Relaxed structures: P-6m2 NbN(10-10) on F-43m CuI(110)

6 cells of NbN(10-10) on 2 of CuI(110), with [1-210] along [001]; the film is strained by +1.5% and −1.8% in the plane and +0.1% along its normal. The learned potential PET-MAD placed the film on the substrate, for up to three pairs of terminations. DFT then relaxed up to 6 Å on each side of the interface, with the rest of the substrate held and the rest of the film rigid, and the same atoms of each slab alone.

The interface (18 Cu, 18 I, 30 N and 30 Nb atoms), relaxed in r2SCAN+rVV10:
96
Lattice="0 5.9851 0 -8.4643 0 0 0 0 44.8" pbc="T T F"
I -6.365 1.431 6.875
I -2.132 1.431 6.875
Cu -4.25 0.667 8.066
Cu -0.018 0.667 8.066
Cu -6.327 2.717 9.057
Cu -2.095 2.717 9.057
I -8.451 4.346 9.189
I -4.219 4.346 9.189
Cu -8.458 5.941 11.19
Cu -4.226 5.941 11.19
I -6.344 1.448 11.312
I -2.112 1.448 11.312
Cu -6.348 2.993 13.386
Cu -2.116 2.993 13.386
I -4.232 4.489 13.386
I 0 4.489 13.386
Cu -4.232 0 15.502
Cu 0 0 15.502
I -6.348 1.496 15.502
I -2.116 1.496 15.502
Cu -6.348 2.993 17.618
Cu -2.116 2.993 17.618
I -4.232 4.489 17.618
I 0 4.489 17.618
I -6.341 1.47 19.674
I -2.109 1.48 19.704
Cu -8.461 5.954 19.79
Cu -4.222 5.953 19.79
Cu -6.333 3.082 21.738
Cu -2.101 3.021 21.813
I -8.463 4.497 21.876
I -4.203 4.497 21.876
I -6.324 1.353 23.675
I -2.09 1.524 23.931
Cu -8.317 1.875 25.208
Cu -4.33 1.863 25.202
N -7.737 2.138 27.028
N -4.869 2.138 27.029
N -7.705 5.13 27.091
N -4.901 5.13 27.091
N -2.07 5.128 27.117
N -2.07 2.148 27.175
Nb -6.303 0.617 27.686
Nb -3.469 0.633 27.722
Nb -0.671 0.632 27.724
Nb -3.468 3.645 27.72
Nb -0.672 3.645 27.721
Nb -6.303 3.664 27.683
N -7.71 0.646 29.442
N -4.894 0.646 29.442
N -7.711 3.631 29.442
N -4.894 3.631 29.441
N -2.07 0.637 29.475
N -2.07 3.642 29.474
Nb -6.302 2.138 30.283
Nb -3.482 2.138 30.298
Nb -0.659 2.138 30.298
Nb -6.302 5.13 30.284
Nb -3.483 5.131 30.3
Nb -0.657 5.13 30.3
N -7.713 2.14 32.007
N -4.892 2.14 32.007
N -2.07 2.14 32.007
N -7.713 5.132 32.007
N -4.892 5.132 32.007
N -2.07 5.132 32.007
Nb -6.303 0.643 32.855
Nb -3.481 0.643 32.855
Nb -0.66 0.643 32.855
Nb -6.303 3.636 32.855
Nb -3.481 3.636 32.855
Nb -0.66 3.636 32.855
N -7.717 0.649 34.563
N -4.896 0.649 34.563
N -2.075 0.649 34.563
N -7.717 3.641 34.563
N -4.896 3.641 34.563
N -2.075 3.641 34.563
Nb -6.303 2.145 35.418
Nb -3.482 2.145 35.418
Nb -0.66 2.145 35.418
Nb -6.303 5.138 35.418
Nb -3.482 5.138 35.418
Nb -0.66 5.138 35.418
N -7.714 2.147 37.113
N -4.893 2.147 37.113
N -2.071 2.147 37.113
N -7.714 5.139 37.113
N -4.893 5.139 37.113
N -2.071 5.139 37.113
Nb -6.301 0.65 37.944
Nb -3.48 0.65 37.944
Nb -0.658 0.65 37.944
Nb -6.301 3.643 37.944
Nb -3.48 3.643 37.944
Nb -0.658 3.643 37.944

The strained slab of P-6m2 NbN(10-10) alone (30 N and 30 Nb atoms), relaxed in r2SCAN+rVV10:
60
Lattice="0 5.9851 0 -8.4643 0 0 0 0 24" pbc="T T F"
N -7.711 2.142 6.592
N -4.89 2.142 6.592
N -2.068 2.142 6.592
N -7.711 5.135 6.592
N -4.89 5.135 6.592
N -2.068 5.135 6.592
Nb -6.3 0.646 7.189
Nb -3.479 0.646 7.189
Nb -0.657 0.646 7.189
Nb -6.3 3.638 7.189
Nb -3.479 3.638 7.189
Nb -0.657 3.638 7.189
N -7.711 0.646 8.95
N -4.889 0.646 8.95
N -2.068 0.646 8.95
N -7.711 3.639 8.95
N -4.889 3.639 8.95
N -2.068 3.639 8.95
Nb -6.3 2.142 9.79
Nb -3.479 2.142 9.79
Nb -0.657 2.142 9.79
Nb -6.3 5.135 9.79
Nb -3.479 5.135 9.79
Nb -0.657 5.135 9.79
N -7.711 2.144 11.503
N -4.89 2.144 11.503
N -2.068 2.144 11.503
N -7.711 5.137 11.503
N -4.89 5.137 11.503
N -2.068 5.137 11.503
Nb -6.301 0.647 12.351
Nb -3.479 0.647 12.351
Nb -0.658 0.647 12.351
Nb -6.301 3.64 12.351
Nb -3.479 3.64 12.351
Nb -0.658 3.64 12.351
N -7.715 0.653 14.059
N -4.894 0.653 14.059
N -2.073 0.653 14.059
N -7.715 3.645 14.059
N -4.894 3.645 14.059
N -2.073 3.645 14.059
Nb -6.301 2.15 14.915
Nb -3.48 2.15 14.915
Nb -0.658 2.15 14.915
Nb -6.301 5.142 14.915
Nb -3.48 5.142 14.915
Nb -0.658 5.142 14.915
N -7.712 2.151 16.609
N -4.891 2.151 16.609
N -2.069 2.151 16.609
N -7.712 5.144 16.609
N -4.891 5.144 16.609
N -2.069 5.144 16.609
Nb -6.299 0.654 17.441
Nb -3.478 0.654 17.441
Nb -0.656 0.654 17.441
Nb -6.299 3.647 17.441
Nb -3.478 3.647 17.441
Nb -0.656 3.647 17.441
